Relaxed structures from a DFT study of the Ti vacancy on Si-terminated C49 TiSi2(021)

They can include metastable forms and reference structures, such as a clean host or a free molecule. Learned potentials proposed many of the starting structures, and made any amorphous part.

A slab (Si60Ti29), relaxed in r2SCAN with the first 35 atoms held:
89
Lattice="8.8173 7.6398 0 -8.8173 7.6398 0 0 0 24" pbc="T T F"
Si -1.763 3.046 6.5
Si 1.764 3.046 6.5
Si -3.527 10.686 6.5
Si 0 10.686 6.5
Si 3.527 10.686 6.5
Si -7.054 7.56 6.866
Si -3.527 7.56 6.866
Si 0 7.56 6.866
Si 3.527 7.56 6.866
Si 7.054 7.56 6.866
Ti -3.527 4.977 7.518
Ti 0 4.977 7.518
Ti 3.527 4.976 7.518
Ti -1.763 12.616 7.518
Ti 1.763 12.616 7.518
Ti 0 1.678 7.794
Ti -5.29 9.318 7.794
Ti -1.763 9.318 7.794
Ti 1.763 9.318 7.794
Ti 5.29 9.318 7.794
Si -5.29 6.735 8.446
Si -1.764 6.735 8.446
Si 1.764 6.735 8.446
Si 5.29 6.735 8.446
Si 0 14.375 8.446
Si -1.763 3.609 8.812
Si 1.763 3.609 8.812
Si -3.527 11.248 8.812
Si 0 11.248 8.812
Si 3.527 11.248 8.812
Si -7.054 9.022 9.653
Si -3.527 9.022 9.653
Si 0 9.022 9.653
Si 3.527 9.022 9.653
Si 7.054 9.022 9.653
Si -3.524 5.879 10.041
Si -0.019 5.897 10.03
Si 3.525 5.908 10.013
Si -1.756 13.548 10.037
Si 1.767 13.534 10.033
Ti -3.53 3.297 10.686
Ti -0.008 3.315 10.678
Ti 3.537 3.338 10.663
Ti -1.775 10.985 10.692
Ti 1.766 10.956 10.662
Ti -0.017 0.034 11.005
Ti -5.286 7.662 10.987
Ti -1.765 7.67 10.992
Ti 1.769 7.675 10.996
Ti 5.31 7.674 10.98
Si -5.285 5.069 11.622
Si -1.768 5.069 11.636
Si 1.729 5.102 11.579
Si 5.288 5.158 11.644
Si 0.016 12.733 11.612
Si -1.765 1.904 11.999
Si 1.77 1.993 11.975
Si -3.519 9.604 11.975
Si 3.509 9.568 12.002
Si -0.005 9.665 12.012
Si -7.049 7.433 12.81
Si -3.523 7.415 12.839
Si -0.013 7.449 12.835
Si 3.66 7.31 12.86
Si 3.483 4.201 13.127
Si 6.974 7.393 13.058
Si -3.531 4.201 13.275
Si -0.003 4.202 13.304
Si 1.767 11.823 13.266
Si -1.776 11.975 13.272
Ti 0.006 1.623 13.808
Ti -5.3 9.263 13.812
Ti 5.256 9.27 13.834
Ti 1.766 9.214 13.857
Ti -1.775 9.295 13.879
Ti 1.725 6.047 14.012
Ti 0.08 13.647 14.046
Ti -5.305 6.032 14.086
Ti -1.767 6.02 14.1
Si 1.829 3.441 14.747
Si -3.607 11.154 14.691
Si -1.767 3.437 14.779
Si 3.523 11.144 14.793
Si -0.027 11.16 14.77
Si -7.104 7.691 15.115
Si -3.538 7.685 15.135
Si -0.026 7.686 15.137
Si 3.635 7.638 15.175
Si 3.712 5.204 15.349

A slab (Si60Ti29), relaxed in r2SCAN with the first 35 atoms held:
89
Lattice="8.8173 7.6398 0 -8.8173 7.6398 0 0 0 24" pbc="T T F"
Si -1.763 3.046 6.5
Si 1.764 3.046 6.5
Si -3.527 10.686 6.5
Si 0 10.686 6.5
Si 3.527 10.686 6.5
Si -7.054 7.56 6.866
Si -3.527 7.56 6.866
Si 0 7.56 6.866
Si 3.527 7.56 6.866
Si 7.054 7.56 6.866
Ti -3.527 4.977 7.518
Ti 0 4.977 7.518
Ti 3.527 4.976 7.518
Ti -1.763 12.616 7.518
Ti 1.763 12.616 7.518
Ti 0 1.678 7.794
Ti -5.29 9.318 7.794
Ti -1.763 9.318 7.794
Ti 1.763 9.318 7.794
Ti 5.29 9.318 7.794
Si -5.29 6.735 8.446
Si -1.764 6.735 8.446
Si 1.764 6.735 8.446
Si 5.29 6.735 8.446
Si 0 14.375 8.446
Si -1.763 3.609 8.812
Si 1.763 3.609 8.812
Si -3.527 11.248 8.812
Si 0 11.248 8.812
Si 3.527 11.248 8.812
Si -7.054 9.022 9.653
Si -3.527 9.022 9.653
Si 0 9.022 9.653
Si 3.527 9.022 9.653
Si 7.054 9.022 9.653
Si -3.525 5.892 10.037
Si -0.002 5.892 10.037
Si 3.523 5.884 10.032
Si -1.764 13.527 10.03
Si 1.767 13.523 10.031
Ti -1.763 10.956 10.633
Ti -3.525 3.308 10.664
Ti -0.002 3.308 10.664
Ti 3.531 3.299 10.658
Ti 1.76 10.939 10.659
Ti 0 0.016 10.98
Ti -5.291 7.653 10.982
Ti -1.763 7.673 10.976
Ti 1.764 7.653 10.983
Ti 5.291 7.655 10.98
Si -5.271 5.076 11.61
Si -1.763 5.079 11.626
Si 1.744 5.076 11.611
Si 5.293 5.064 11.611
Si -0.002 12.704 11.611
Si -1.763 1.984 12.005
Si 1.763 1.987 11.995
Si 3.528 9.626 11.995
Si -3.43 9.684 12.083
Si -0.097 9.683 12.082
Si -7.058 7.403 12.828
Si 3.531 7.403 12.828
Si 7.054 7.392 12.819
Si -3.493 7.472 12.835
Si -0.033 7.471 12.835
Si 3.487 4.202 13.222
Si -1.764 11.706 13.211
Si 1.803 11.841 13.222
Si -3.516 4.198 13.274
Si -0.011 4.198 13.274
Ti 0.001 1.577 13.836
Ti -5.293 9.22 13.826
Ti 1.767 9.22 13.826
Ti 5.29 9.217 13.836
Ti -5.279 6.01 14.093
Ti -1.763 6.029 14.112
Ti 1.752 6.01 14.093
Ti 5.31 5.954 14.096
Ti -0.019 13.594 14.096
Si -3.648 11.057 14.733
Si 0.12 11.056 14.732
Si -1.763 3.463 14.807
Si 1.75 3.483 14.793
Si 3.541 11.123 14.793
Si -7.065 7.618 15.128
Si 3.539 7.618 15.128
Si 7.054 7.632 15.12
Si -3.467 7.722 15.123
Si -0.059 7.723 15.123

A slab (Si60Ti29), relaxed in r2SCAN with the first 35 atoms held:
89
Lattice="8.8173 7.6398 0 -8.8173 7.6398 0 0 0 24" pbc="T T F"
Si -1.763 3.046 6.5
Si 1.764 3.046 6.5
Si -3.527 10.686 6.5
Si 0 10.686 6.5
Si 3.527 10.686 6.5
Si -7.054 7.56 6.866
Si -3.527 7.56 6.866
Si 0 7.56 6.866
Si 3.527 7.56 6.866
Si 7.054 7.56 6.866
Ti -3.527 4.977 7.518
Ti 0 4.977 7.518
Ti 3.527 4.976 7.518
Ti -1.763 12.616 7.518
Ti 1.763 12.616 7.518
Ti 0 1.678 7.794
Ti -5.29 9.318 7.794
Ti -1.763 9.318 7.794
Ti 1.763 9.318 7.794
Ti 5.29 9.318 7.794
Si -5.29 6.735 8.446
Si -1.764 6.735 8.446
Si 1.764 6.735 8.446
Si 5.29 6.735 8.446
Si 0 14.375 8.446
Si -1.763 3.609 8.812
Si 1.763 3.609 8.812
Si -3.527 11.248 8.812
Si 0 11.248 8.812
Si 3.527 11.248 8.812
Si -7.054 9.022 9.653
Si -3.527 9.022 9.653
Si 0 9.022 9.653
Si 3.527 9.022 9.653
Si 7.054 9.022 9.653
Si -3.519 5.896 10.036
Si -0.007 5.9 10.046
Si 3.513 5.902 10.027
Si -1.76 13.539 10.028
Si 1.776 13.541 10.023
Ti -3.534 3.301 10.68
Ti 0.004 3.318 10.667
Ti 3.529 3.328 10.674
Ti -1.754 10.937 10.655
Ti 1.761 10.963 10.668
Ti -0.001 0.026 10.969
Ti -5.287 7.659 10.994
Ti -1.744 7.671 10.999
Ti 1.753 7.662 10.98
Ti 5.296 7.678 10.987
Si -1.773 5.078 11.639
Si 1.752 5.08 11.623
Si 5.279 5.085 11.613
Si 0.025 12.721 11.62
Si -5.308 5.05 11.674
Si -1.74 2 11.984
Si 1.764 1.992 11.998
Si 3.467 9.548 11.998
Si -3.533 9.638 11.984
Si 0.092 9.607 12.037
Si 3.543 7.314 12.782
Si -7.079 7.404 12.824
Si -3.524 7.437 12.822
Si 7.074 7.42 12.836
Si 0.044 7.51 13.06
Si -1.758 11.859 13.051
Si -3.523 4.216 13.245
Si 1.762 11.888 13.219
Si 0.002 4.236 13.289
Si 3.514 4.234 13.252
Ti 0.01 1.617 13.843
Ti -1.8 9.277 13.822
Ti 5.344 9.25 13.816
Ti -5.291 9.261 13.865
Ti -1.821 6.012 14.059
Ti 1.827 6.018 14.079
Ti 5.332 6.016 14.088
Ti -5.298 6.101 14.063
Ti -0.043 13.634 14.099
Si 2.891 9.979 14.362
Si -1.776 3.518 14.79
Si 1.766 3.497 14.807
Si -3.607 11.055 14.808
Si 1.08 8.525 15.046
Si -7.076 7.664 15.124
Si -3.478 7.706 15.122
Si 7.067 7.721 15.139
Si 3.518 7.694 15.154
Si -1.376 11.622 15.323

A slab (Si60Ti29), relaxed in r2SCAN with the first 35 atoms held:
89
Lattice="8.8173 7.6398 0 -8.8173 7.6398 0 0 0 24" pbc="T T F"
Si -1.763 3.046 6.5
Si 1.764 3.046 6.5
Si -3.527 10.686 6.5
Si 0 10.686 6.5
Si 3.527 10.686 6.5
Si -7.054 7.56 6.866
Si -3.527 7.56 6.866
Si 0 7.56 6.866
Si 3.527 7.56 6.866
Si 7.054 7.56 6.866
Ti -3.527 4.977 7.518
Ti 0 4.977 7.518
Ti 3.527 4.976 7.518
Ti -1.763 12.616 7.518
Ti 1.763 12.616 7.518
Ti 0 1.678 7.794
Ti -5.29 9.318 7.794
Ti -1.763 9.318 7.794
Ti 1.763 9.318 7.794
Ti 5.29 9.318 7.794
Si -5.29 6.735 8.446
Si -1.764 6.735 8.446
Si 1.764 6.735 8.446
Si 5.29 6.735 8.446
Si 0 14.375 8.446
Si -1.763 3.609 8.812
Si 1.763 3.609 8.812
Si -3.527 11.248 8.812
Si 0 11.248 8.812
Si 3.527 11.248 8.812
Si -7.054 9.022 9.653
Si -3.527 9.022 9.653
Si 0 9.022 9.653
Si 3.527 9.022 9.653
Si 7.054 9.022 9.653
Si -3.532 5.89 10.046
Si 0.002 5.889 10.047
Si 3.516 5.887 10.028
Si -1.767 13.532 10.03
Si 1.776 13.531 10.024
Ti -1.752 10.948 10.636
Ti -3.527 3.32 10.668
Ti -0.002 3.311 10.668
Ti 3.534 3.3 10.676
Ti 1.757 10.944 10.653
Ti -0.002 0.019 10.975
Ti -5.292 7.654 10.992
Ti -1.76 7.667 10.981
Ti 1.763 7.658 10.991
Ti 5.284 7.667 10.962
Si -5.305 5.06 11.644
Si -1.768 5.079 11.638
Si 1.764 5.069 11.632
Si 5.284 5.073 11.623
Si 0.018 12.717 11.609
Si -1.769 2 11.996
Si 1.756 1.977 11.992
Si -3.438 9.628 12.047
Si -0.061 9.644 12.049
Si 3.527 9.623 11.987
Si -7.086 7.39 12.829
Si -3.499 7.427 12.837
Si 3.555 7.389 12.811
Si 7.04 7.411 12.81
Si -0.025 7.475 12.868
Si -1.756 11.765 13.059
Si 1.738 11.825 13.241
Si -3.531 4.212 13.299
Si -0.007 4.212 13.277
Si 3.529 4.192 13.3
Ti -0.007 1.597 13.829
Ti -5.321 9.206 13.832
Ti 1.817 9.197 13.835
Ti 5.28 9.24 13.819
Ti -5.307 6.021 14.105
Ti -1.754 6.043 14.13
Ti 1.769 6.005 14.096
Ti 5.314 5.989 14.069
Ti -0.079 13.612 14.086
Si -3.432 10.772 14.628
Si -1.763 3.48 14.807
Si 1.752 3.476 14.789
Si 3.477 11.13 14.783
Si -7.098 7.612 15.129
Si 3.545 7.618 15.108
Si -3.48 7.723 15.125
Si 7.041 7.72 15.11
Si 0.001 7.752 15.163
Si -1.632 11.921 15.403

A slab (Si60Ti29), relaxed in r2SCAN with the first 35 atoms held:
89
Lattice="8.8173 7.6398 0 -8.8173 7.6398 0 0 0 24" pbc="T T F"
Si -1.763 3.046 6.5
Si 1.764 3.046 6.5
Si -3.527 10.686 6.5
Si 0 10.686 6.5
Si 3.527 10.686 6.5
Si -7.054 7.56 6.866
Si -3.527 7.56 6.866
Si 0 7.56 6.866
Si 3.527 7.56 6.866
Si 7.054 7.56 6.866
Ti -3.527 4.977 7.518
Ti 0 4.977 7.518
Ti 3.527 4.976 7.518
Ti -1.763 12.616 7.518
Ti 1.763 12.616 7.518
Ti 0 1.678 7.794
Ti -5.29 9.318 7.794
Ti -1.763 9.318 7.794
Ti 1.763 9.318 7.794
Ti 5.29 9.318 7.794
Si -5.29 6.735 8.446
Si -1.764 6.735 8.446
Si 1.764 6.735 8.446
Si 5.29 6.735 8.446
Si 0 14.375 8.446
Si -1.763 3.609 8.812
Si 1.763 3.609 8.812
Si -3.527 11.248 8.812
Si 0 11.248 8.812
Si 3.527 11.248 8.812
Si -7.054 9.022 9.653
Si -3.527 9.022 9.653
Si 0 9.022 9.653
Si 3.527 9.022 9.653
Si 7.054 9.022 9.653
Si -3.519 5.887 10.047
Si 3.507 5.901 10.04
Si -1.77 13.541 10.019
Si 1.781 13.539 10.009
Si -0.004 5.901 10.073
Ti -1.786 10.964 10.584
Ti 1.775 10.961 10.615
Ti -3.538 3.294 10.658
Ti 0.004 3.301 10.658
Ti 3.541 3.288 10.667
Ti 0.003 0.029 10.947
Ti -5.285 7.655 10.985
Ti -1.736 7.669 11.003
Ti 1.744 7.678 11.044
Ti 5.282 7.672 10.995
Si -5.307 5.035 11.631
Si -1.775 5.046 11.642
Si 5.283 5.041 11.622
Si 1.761 5.056 11.642
Si 0.039 12.725 11.571
Si -1.751 1.986 11.99
Si 1.762 1.974 11.983
Si -3.394 9.602 12.053
Si 3.425 9.648 12.082
Si -0.031 9.762 12.061
Si -7.077 7.363 12.791
Si -3.506 7.37 12.819
Si 3.571 7.367 12.847
Si 7.107 7.385 12.803
Si -1.68 11.766 13.021
Si 3.54 4.178 13.227
Si -0.103 7.7 13.227
Si 1.675 11.686 13.177
Si -3.598 4.148 13.253
Si -0.01 4.194 13.288
Ti 0.023 1.573 13.82
Ti -5.311 9.223 13.813
Ti 5.372 9.177 13.841
Ti -5.309 6.026 14.009
Ti 1.821 5.996 14.031
Ti 5.345 6.003 14.04
Ti 0.001 13.542 14.039
Ti -1.818 5.932 14.076
Si 1.979 8.793 14.188
Ti -0.164 10.28 14.62
Si -2.865 9.907 14.658
Si -1.809 3.441 14.771
Si 1.783 3.484 14.772
Si -7.094 7.591 15.094
Si 7.125 7.651 15.111
Si -3.589 7.593 15.194
Si 3.661 7.593 15.265
Si -1.198 8.132 15.366
Si -1.931 12.072 15.364

A slab (Si60Ti29), relaxed in r2SCAN with the first 35 atoms held:
89
Lattice="8.8173 7.6398 0 -8.8173 7.6398 0 0 0 24" pbc="T T F"
Si -1.763 3.046 6.5
Si 1.764 3.046 6.5
Si -3.527 10.686 6.5
Si 0 10.686 6.5
Si 3.527 10.686 6.5
Si -7.054 7.56 6.866
Si -3.527 7.56 6.866
Si 0 7.56 6.866
Si 3.527 7.56 6.866
Si 7.054 7.56 6.866
Ti -3.527 4.977 7.518
Ti 0 4.977 7.518
Ti 3.527 4.976 7.518
Ti -1.763 12.616 7.518
Ti 1.763 12.616 7.518
Ti 0 1.678 7.794
Ti -5.29 9.318 7.794
Ti -1.763 9.318 7.794
Ti 1.763 9.318 7.794
Ti 5.29 9.318 7.794
Si -5.29 6.735 8.446
Si -1.764 6.735 8.446
Si 1.764 6.735 8.446
Si 5.29 6.735 8.446
Si 0 14.375 8.446
Si -1.763 3.609 8.812
Si 1.763 3.609 8.812
Si -3.527 11.248 8.812
Si 0 11.248 8.812
Si 3.527 11.248 8.812
Si -7.054 9.022 9.653
Si -3.527 9.022 9.653
Si 0 9.022 9.653
Si 3.527 9.022 9.653
Si 7.054 9.022 9.653
Si -0.019 5.918 10.042
Si 3.527 5.898 10.034
Si -1.76 13.536 10.029
Si 1.767 13.538 10.036
Si -3.52 5.912 10.052
Ti -3.518 3.32 10.664
Ti -0.013 3.319 10.662
Ti 3.529 3.305 10.674
Ti -1.75 10.96 10.653
Ti 1.759 10.951 10.661
Ti -0.007 0.026 10.976
Ti -5.273 7.68 11.018
Ti -1.776 7.678 11.03
Ti 1.748 7.679 10.997
Ti 5.295 7.661 10.981
Si -5.269 5.094 11.613
Si -1.768 5.083 11.637
Si 1.724 5.102 11.593
Si -0.009 12.716 11.621
Si 5.321 5.068 11.653
Si -1.764 1.975 12.005
Si 1.721 1.984 11.972
Si -3.474 9.589 11.982
Si -0.08 9.627 12.015
Si 3.551 9.647 11.982
Si -7.096 7.408 12.825
Si 3.536 7.431 12.819
Si 7.046 7.385 12.835
Si -0.013 7.502 13.003
Si 3.483 4.265 13.113
Si -3.516 7.529 13.11
Si -1.769 11.771 13.24
Si 1.778 11.853 13.179
Si -3.517 4.215 13.293
Si -0.011 4.226 13.261
Ti -5.381 9.284 13.774
Ti 1.807 9.29 13.79
Ti -0.006 1.599 13.87
Ti 5.292 9.236 13.852
Ti -5.362 6.002 14.044
Ti -1.73 5.995 14.049
Ti 1.799 6.017 14.017
Ti 5.248 6.007 14.112
Ti -0.024 13.596 14.106
Si -2.846 9.833 14.399
Si -1.737 3.525 14.819
Si 1.828 3.491 14.822
Si 3.476 11.155 14.79
Si 0.276 11.142 14.932
Si -0.719 8.824 14.982
Si 7.043 7.639 15.13
Si -7.025 7.68 15.123
Si 3.467 7.696 15.116
Si 4.305 3.739 15.282

A slab (Si60Ti29), relaxed in r2SCAN with the first 35 atoms held:
89
Lattice="8.8173 7.6398 0 -8.8173 7.6398 0 0 0 24" pbc="T T F"
Si -1.763 3.046 6.5
Si 1.764 3.046 6.5
Si -3.527 10.686 6.5
Si 0 10.686 6.5
Si 3.527 10.686 6.5
Si -7.054 7.56 6.866
Si -3.527 7.56 6.866
Si 0 7.56 6.866
Si 3.527 7.56 6.866
Si 7.054 7.56 6.866
Ti -3.527 4.977 7.518
Ti 0 4.977 7.518
Ti 3.527 4.976 7.518
Ti -1.763 12.616 7.518
Ti 1.763 12.616 7.518
Ti 0 1.678 7.794
Ti -5.29 9.318 7.794
Ti -1.763 9.318 7.794
Ti 1.763 9.318 7.794
Ti 5.29 9.318 7.794
Si -5.29 6.735 8.446
Si -1.764 6.735 8.446
Si 1.764 6.735 8.446
Si 5.29 6.735 8.446
Si 0 14.375 8.446
Si -1.763 3.609 8.812
Si 1.763 3.609 8.812
Si -3.527 11.248 8.812
Si 0 11.248 8.812
Si 3.527 11.248 8.812
Si -7.054 9.022 9.653
Si -3.527 9.022 9.653
Si 0 9.022 9.653
Si 3.527 9.022 9.653
Si 7.054 9.022 9.653
Si 0.016 5.893 10.049
Si 3.529 5.875 10.025
Si -1.767 13.526 10.011
Si 1.77 13.527 10.027
Si -3.525 5.889 10.052
Ti -1.773 10.955 10.645
Ti -3.524 3.313 10.689
Ti -0.011 3.317 10.667
Ti 3.534 3.293 10.676
Ti 1.765 10.94 10.668
Ti 5.293 7.666 10.925
Ti -5.299 7.659 10.994
Ti -1.744 7.672 10.995
Ti 1.786 7.653 10.998
Ti 8.788 7.654 10.988
Si -5.293 5.072 11.636
Si -1.745 5.083 11.647
Si 1.784 5.066 11.639
Si 0.01 12.711 11.588
Si 5.269 5.132 11.69
Si -1.764 1.942 11.997
Si 1.717 1.994 11.972
Si -3.45 9.589 12.037
Si 3.527 9.576 11.989
Si -0.077 9.669 12.079
Si 3.668 7.328 12.826
Si 6.905 7.315 12.839
Si -7.109 7.388 12.802
Si -3.497 7.371 12.822
Si 0.024 7.465 12.855
Si -1.709 11.622 13.063
Si 3.566 4.147 13.253
Si 0.031 4.218 13.291
Si -3.511 4.255 13.296
Si 1.751 11.832 13.281
Ti -5.403 9.188 13.744
Ti -0.03 1.607 13.843
Ti 1.814 9.244 13.849
Ti 5.292 9.271 13.81
Ti -0.032 13.627 14.019
Ti 1.853 6.01 14.113
Ti -5.299 6.081 14.1
Ti -1.712 6.071 14.137
Si -3.384 10.309 14.739
Si -1.743 3.487 14.791
Si 1.803 3.482 14.789
Si 0.003 10.938 14.792
Si 3.536 11.162 14.793
Si 3.982 7.316 15.116
Si -7.138 7.637 15.11
Si 0.095 7.695 15.15
Si -3.466 7.841 15.133
Si 6.542 7.318 15.154
Ti -2.054 12.297 15.339

A slab (Si60Ti29), relaxed in r2SCAN with the first 35 atoms held:
89
Lattice="8.8173 7.6398 0 -8.8173 7.6398 0 0 0 24" pbc="T T F"
Si -1.763 3.046 6.5
Si 1.764 3.046 6.5
Si -3.527 10.686 6.5
Si 0 10.686 6.5
Si 3.527 10.686 6.5
Si -7.054 7.56 6.866
Si -3.527 7.56 6.866
Si 0 7.56 6.866
Si 3.527 7.56 6.866
Si 7.054 7.56 6.866
Ti -3.527 4.977 7.518
Ti 0 4.977 7.518
Ti 3.527 4.976 7.518
Ti -1.763 12.616 7.518
Ti 1.763 12.616 7.518
Ti 0 1.678 7.794
Ti -5.29 9.318 7.794
Ti -1.763 9.318 7.794
Ti 1.763 9.318 7.794
Ti 5.29 9.318 7.794
Si -5.29 6.735 8.446
Si -1.764 6.735 8.446
Si 1.764 6.735 8.446
Si 5.29 6.735 8.446
Si 0 14.375 8.446
Si -1.763 3.609 8.812
Si 1.763 3.609 8.812
Si -3.527 11.248 8.812
Si 0 11.248 8.812
Si 3.527 11.248 8.812
Si -7.054 9.022 9.653
Si -3.527 9.022 9.653
Si 0 9.022 9.653
Si 3.527 9.022 9.653
Si 7.054 9.022 9.653
Si -3.512 5.896 10.039
Si 3.52 5.884 10.047
Si -1.774 13.541 10.018
Si 1.779 13.539 10.012
Si 0.003 5.902 10.07
Ti -1.772 10.953 10.583
Ti -3.535 3.302 10.686
Ti -0.001 3.308 10.661
Ti 3.543 3.292 10.675
Ti 1.756 10.956 10.663
Ti -0.012 0.035 10.948
Ti -5.293 7.643 10.995
Ti -1.735 7.684 11.008
Ti 1.751 7.659 11.004
Ti 5.289 7.668 10.982
Si 5.3 5.049 11.617
Si 1.766 5.06 11.63
Si 0.016 12.749 11.567
Si -5.285 5.035 11.654
Si -1.77 5.081 11.66
Si -1.753 1.988 11.978
Si 1.748 1.983 11.981
Si 3.436 9.549 12.038
Si -3.417 9.625 12.04
Si -0.076 9.675 12.053
Si 3.551 7.31 12.803
Si -7.109 7.383 12.799
Si -3.49 7.414 12.814
Si 7.061 7.398 12.81
Si -1.655 11.664 13.025
Si 0.079 7.668 13.206
Si 1.77 11.926 13.185
Si -3.54 4.222 13.273
Si 0.002 4.219 13.278
Si 3.562 4.152 13.296
Ti -0.01 1.596 13.82
Ti -5.347 9.19 13.805
Ti 5.342 9.24 13.815
Ti -0.069 13.586 14.034
Ti 1.844 5.94 14.078
Ti 5.37 5.949 14.067
Ti -1.786 6.041 14.09
Ti -5.307 6.117 14.052
Ti 0.356 10.333 14.532
Si 2.932 9.886 14.565
Si -3.415 10.636 14.573
Si 1.746 3.444 14.784
Si -1.783 3.518 14.789
Si -7.125 7.618 15.105
Si 7.08 7.693 15.115
Si -3.495 7.752 15.103
Si 3.644 7.582 15.178
Si 1.225 8.155 15.314
Si -1.648 11.854 15.395

A slab (Si60Ti29), relaxed in r2SCAN with the first 35 atoms held:
89
Lattice="8.8173 7.6398 0 -8.8173 7.6398 0 0 0 24" pbc="T T F"
Si -1.763 3.046 6.5
Si 1.764 3.046 6.5
Si -3.527 10.686 6.5
Si 0 10.686 6.5
Si 3.527 10.686 6.5
Si -7.054 7.56 6.866
Si -3.527 7.56 6.866
Si 0 7.56 6.866
Si 3.527 7.56 6.866
Si 7.054 7.56 6.866
Ti -3.527 4.977 7.518
Ti 0 4.977 7.518
Ti 3.527 4.976 7.518
Ti -1.763 12.616 7.518
Ti 1.763 12.616 7.518
Ti 0 1.678 7.794
Ti -5.29 9.318 7.794
Ti -1.763 9.318 7.794
Ti 1.763 9.318 7.794
Ti 5.29 9.318 7.794
Si -5.29 6.735 8.446
Si -1.764 6.735 8.446
Si 1.764 6.735 8.446
Si 5.29 6.735 8.446
Si 0 14.375 8.446
Si -1.763 3.609 8.812
Si 1.763 3.609 8.812
Si -3.527 11.248 8.812
Si 0 11.248 8.812
Si 3.527 11.248 8.812
Si -7.054 9.022 9.653
Si -3.527 9.022 9.653
Si 0 9.022 9.653
Si 3.527 9.022 9.653
Si 7.054 9.022 9.653
Si -3.521 5.893 10.035
Si 3.516 5.893 10.038
Si -1.766 13.532 10.027
Si 1.764 13.538 10.027
Si -0.003 5.897 10.052
Ti -3.534 3.294 10.672
Ti 0.003 3.315 10.669
Ti 3.526 3.321 10.668
Ti -1.748 10.943 10.674
Ti 1.756 10.96 10.656
Ti 0 0.025 10.965
Ti -5.29 7.657 10.986
Ti -1.744 7.671 11.001
Ti 1.755 7.665 10.98
Ti 5.292 7.674 10.997
Si -5.297 5.056 11.649
Si -1.776 5.068 11.634
Si 1.761 5.074 11.637
Si 5.281 5.078 11.61
Si -0.003 12.723 11.607
Si -1.742 1.989 11.986
Si 1.767 1.998 12.002
Si 3.463 9.547 11.995
Si -3.534 9.64 11.99
Si 0.117 9.611 12.054
Si 3.524 7.316 12.801
Si -7.067 7.409 12.816
Si -3.532 7.423 12.813
Si 7.082 7.401 12.829
Si 0.025 7.446 12.993
Si -3.531 4.199 13.244
Si -1.791 11.855 13.184
Si 1.733 11.867 13.195
Si -0.002 4.217 13.303
Si 3.53 4.197 13.284
Ti 0.005 1.594 13.835
Ti -5.292 9.244 13.849
Ti 5.354 9.225 13.83
Ti -1.779 9.276 13.821
Ti -1.829 5.994 14.049
Ti 1.814 6.023 14.093
Ti 5.314 6.009 14.078
Ti -5.302 6.064 14.054
Ti 0.018 13.604 14.11
Si 2.975 10.094 14.35
Si -1.789 3.495 14.787
Si 1.763 3.498 14.816
Si 0.968 8.828 14.8
Si -3.475 11.133 14.797
Si -0.254 11.135 14.898
Si 7.08 7.645 15.133
Si -7.054 7.668 15.117
Si -3.485 7.674 15.113
Si 3.501 7.726 15.144

A slab (Si60Ti29), relaxed in r2SCAN with the first 35 atoms held:
89
Lattice="8.8173 7.6398 0 -8.8173 7.6398 0 0 0 24" pbc="T T F"
Si -1.763 3.046 6.5
Si 1.764 3.046 6.5
Si -3.527 10.686 6.5
Si 0 10.686 6.5
Si 3.527 10.686 6.5
Si -7.054 7.56 6.866
Si -3.527 7.56 6.866
Si 0 7.56 6.866
Si 3.527 7.56 6.866
Si 7.054 7.56 6.866
Ti -3.527 4.977 7.518
Ti 0 4.977 7.518
Ti 3.527 4.976 7.518
Ti -1.763 12.616 7.518
Ti 1.763 12.616 7.518
Ti 0 1.678 7.794
Ti -5.29 9.318 7.794
Ti -1.763 9.318 7.794
Ti 1.763 9.318 7.794
Ti 5.29 9.318 7.794
Si -5.29 6.735 8.446
Si -1.764 6.735 8.446
Si 1.764 6.735 8.446
Si 5.29 6.735 8.446
Si 0 14.375 8.446
Si -1.763 3.609 8.812
Si 1.763 3.609 8.812
Si -3.527 11.248 8.812
Si 0 11.248 8.812
Si 3.527 11.248 8.812
Si -7.054 9.022 9.653
Si -3.527 9.022 9.653
Si 0 9.022 9.653
Si 3.527 9.022 9.653
Si 7.054 9.022 9.653
Si -3.531 5.888 10.038
Si 0.001 5.903 10.034
Si 3.499 5.912 10.038
Si 1.772 13.527 10.034
Si -1.744 13.555 10.025
Ti -3.522 3.322 10.667
Ti 0.01 3.333 10.658
Ti 3.533 3.319 10.673
Ti -1.77 10.963 10.655
Ti 1.758 10.967 10.664
Ti 0.014 0.025 10.973
Ti -5.286 7.67 10.987
Ti -1.779 7.672 10.981
Ti 1.778 7.673 11.005
Ti 5.259 7.651 11.039
Si 5.301 5.037 11.506
Si -5.295 5.074 11.644
Si -1.764 5.084 11.625
Si 1.781 5.084 11.637
Si -0.009 12.72 11.629
Si -1.73 2.034 11.984
Si 1.762 1.99 11.98
Si -3.528 9.643 12.035
Si -0.023 9.646 11.975
Si 3.524 9.645 11.978
Si -7.055 7.409 12.817
Si -3.535 7.42 12.845
Si -0.016 7.407 12.801
Si 7.102 7.471 12.839
Si 3.463 7.606 13.124
Si 3.462 4.106 13.245
Si -1.738 11.787 13.191
Si -3.52 4.218 13.276
Si 0.014 4.201 13.257
Si 1.74 11.833 13.284
Si 5.069 5.933 13.702
Ti 0.022 1.631 13.82
Ti -5.349 9.198 13.819
Ti -1.723 9.211 13.825
Ti 1.643 9.293 13.822
Ti 5.399 9.307 13.792
Ti -5.283 6.015 14.11
Ti -1.782 6.024 14.087
Ti 1.708 5.993 14.073
Ti 0.035 13.649 14.098
Si -1.724 3.492 14.782
Si 1.756 3.471 14.814
Si -0.078 11.16 14.805
Si 3.533 11.122 14.864
Si 6.657 7.164 15.092
Si -0.01 7.633 15.097
Si -7.087 7.653 15.118
Si -3.535 7.77 15.141
Si 3.554 8.795 15.479
